Relaxed structures: Y10Ga3As3

The amount of Hf in Y10Ga3As3 was varied, by putting it in place of one Y atom (8-fold site) in cells of 32 and 16 atoms. In each cell the atoms and the lattice relaxed.

Y10Ga3As3 (P-62m), relaxed in PBEsol:
{"group": "P-62m", "cell": {"a": 8.416, "c": 6.324}, "sites": [["As", "3g", 0, 0.3919, 0.5], ["Ga", "3f", 0, 0.6035, 0], ["Y", "3f", 0, 0.2404, 0], ["Y", "3g", 0, 0.757, 0.5], ["Y", "4h", "1/3", "2/3", 0.2496]]}

Y10Ga3As3 (P-62m), relaxed in HSE06:
{"group": "P-62m", "cell": {"a": 8.497, "c": 6.439}, "sites": [["As", "3g", 0, 0.3924, 0.5], ["Ga", "3f", 0, 0.604, 0], ["Y", "3f", 0, 0.2405, 0], ["Y", "3g", 0, 0.7578, 0.5], ["Y", "4h", "1/3", "2/3", 0.2472]]}

Y10Ga3As3 (P-62m), relaxed in HISS:
{"group": "P-62m", "cell": {"a": 8.486, "c": 6.441}, "sites": [["As", "3g", 0, 0.3926, 0.5], ["Ga", "3f", 0, 0.6043, 0], ["Y", "3f", 0, 0.2409, 0], ["Y", "3g", 0, 0.7578, 0.5], ["Y", "4h", "1/3", "2/3", 0.2465]]}

Hf substituting for Y (8-fold site) in Y10Ga3As3 (P-62m), 5% Hf, relaxed in r2SCAN:
{"group": "P3", "cell": {"a": 8.471, "c": 12.76}, "sites": [["As", "3d", 0.0061, 0.3956, 0.2421], ["As", "3d", 0.3921, 0.0001, 0.7519], ["Ga", "3d", 0.006, 0.6071, 0.0069], ["Ga", "3d", 0.396, 0.3956, 0.4988], ["Hf", "1b", "1/3", "2/3", 0.1213], ["Y", "1b", "1/3", "2/3", 0.3721], ["Y", "1b", "1/3", "2/3", 0.6232], ["Y", "1b", "1/3", "2/3", 0.8795], ["Y", "1c", "2/3", "1/3", 0.1258], ["Y", "1c", "2/3", "1/3", 0.3745], ["Y", "1c", "2/3", "1/3", 0.6241], ["Y", "1c", "2/3", "1/3", 0.8794], ["Y", "3d", 0.0003, 0.7575, 0.7508], ["Y", "3d", 0.0007, 0.2407, 0.4991], ["Y", "3d", 0.0012, 0.7558, 0.2475], ["Y", "3d", 0.0014, 0.2438, 0.003]]}

Hf substituting for Y (8-fold site) in Y10Ga3As3 (P-62m), 5% Hf, relaxed in PBEsol:
{"group": "P3", "cell": {"a": 8.392, "c": 12.535}, "sites": [["As", "3d", 0.0001, 0.3922, 0.7516], ["As", "3d", 0.0066, 0.3965, 0.2419], ["Ga", "3d", 0.0063, 0.6061, 0.0069], ["Ga", "3d", 0.3968, 0.3964, 0.499], ["Hf", "1b", "1/3", "2/3", 0.1225], ["Y", "1b", "1/3", "2/3", 0.3717], ["Y", "1b", "1/3", "2/3", 0.6246], ["Y", "1b", "1/3", "2/3", 0.8779], ["Y", "1c", "2/3", "1/3", 0.1267], ["Y", "1c", "2/3", "1/3", 0.3734], ["Y", "1c", "2/3", "1/3", 0.6254], ["Y", "1c", "2/3", "1/3", 0.8779], ["Y", "3d", 0, 0.7571, 0.7506], ["Y", "3d", 0.0004, 0.7556, 0.2478], ["Y", "3d", 0.0008, 0.2406, 0.4995], ["Y", "3d", 0.0009, 0.243, 0.0025]]}

Hf substituting for Y (8-fold site) in Y10Ga3As3 (P-62m), 5% Hf, relaxed in HSE06:
{"group": "P3", "cell": {"a": 8.469, "c": 12.763}, "sites": [["As", "3d", 0.0062, 0.3967, 0.2419], ["As", "3d", 0.3931, 0.0002, 0.7519], ["Ga", "3d", 0.0058, 0.6062, 0.0067], ["Ga", "3d", 0.3967, 0.3963, 0.4989], ["Hf", "1b", "1/3", "2/3", 0.1218], ["Y", "1b", "1/3", "2/3", 0.3724], ["Y", "1b", "1/3", "2/3", 0.6235], ["Y", "1b", "1/3", "2/3", 0.879], ["Y", "1c", "2/3", "1/3", 0.1258], ["Y", "1c", "2/3", "1/3", 0.3743], ["Y", "1c", "2/3", "1/3", 0.6243], ["Y", "1c", "2/3", "1/3", 0.8792], ["Y", "3d", 0.0004, 0.7582, 0.7508], ["Y", "3d", 0.0007, 0.2403, 0.4992], ["Y", "3d", 0.0014, 0.7567, 0.2477], ["Y", "3d", 0.0016, 0.2432, 0.0029]]}

Hf substituting for Y (8-fold site) in Y10Ga3As3 (P-62m), 10% Hf, relaxed in r2SCAN:
{"group": "P3", "cell": {"a": 8.445, "c": 6.319}, "sites": [["As", "3d", 0.3275, 0.0567, 0.5123], ["Ga", "3d", 0.3276, 0.2673, 0.9884], ["Hf", "1a", 0, 0, 0.758], ["Y", "1a", 0, 0, 0.2495], ["Y", "1c", "2/3", "1/3", 0.2451], ["Y", "1c", "2/3", "1/3", 0.7473], ["Y", "3d", 0.0893, 0.6681, 0.5038], ["Y", "3d", 0.0917, 0.4231, 0.9955]]}

Hf substituting for Y (8-fold site) in Y10Ga3As3 (P-62m), 10% Hf, relaxed in PBEsol:
{"group": "P3", "cell": {"a": 8.367, "c": 6.212}, "sites": [["As", "3d", 0.3265, 0.2697, 0.4865], ["Ga", "3d", 0.3274, 0.0612, 0.0121], ["Hf", "1a", 0, 0, 0.2449], ["Y", "1a", 0, 0, 0.7495], ["Y", "1c", "2/3", "1/3", 0.2547], ["Y", "1c", "2/3", "1/3", 0.7524], ["Y", "3d", 0.0889, 0.422, 0.4969], ["Y", "3d", 0.0919, 0.6681, 0.004]]}

Hf substituting for Y (8-fold site) in Y10Ga3As3 (P-62m), 10% Hf, relaxed in HSE06:
{"group": "P3", "cell": {"a": 8.441, "c": 6.324}, "sites": [["As", "3d", 0.3274, 0.0577, 0.5131], ["Ga", "3d", 0.3279, 0.2667, 0.9886], ["Hf", "1a", 0, 0, 0.7562], ["Y", "1a", 0, 0, 0.2495], ["Y", "1c", "2/3", "1/3", 0.2456], ["Y", "1c", "2/3", "1/3", 0.7472], ["Y", "3d", 0.0902, 0.6683, 0.5033], ["Y", "3d", 0.0925, 0.4236, 0.9955]]}

Hf substituting for Y (8-fold site) in Y10Ga3As3 (P-62m), 10% Hf, relaxed in HISS:
{"group": "P3", "cell": {"a": 8.428, "c": 6.326}, "sites": [["As", "3d", 0.3274, 0.2694, 0.4868], ["Ga", "3d", 0.3279, 0.061, 0.0115], ["Hf", "1a", 0, 0, 0.2433], ["Y", "1a", 0, 0, 0.7511], ["Y", "1c", "2/3", "1/3", 0.2521], ["Y", "1c", "2/3", "1/3", 0.7552], ["Y", "3d", 0.0903, 0.4216, 0.4965], ["Y", "3d", 0.0924, 0.669, 0.0047]]}
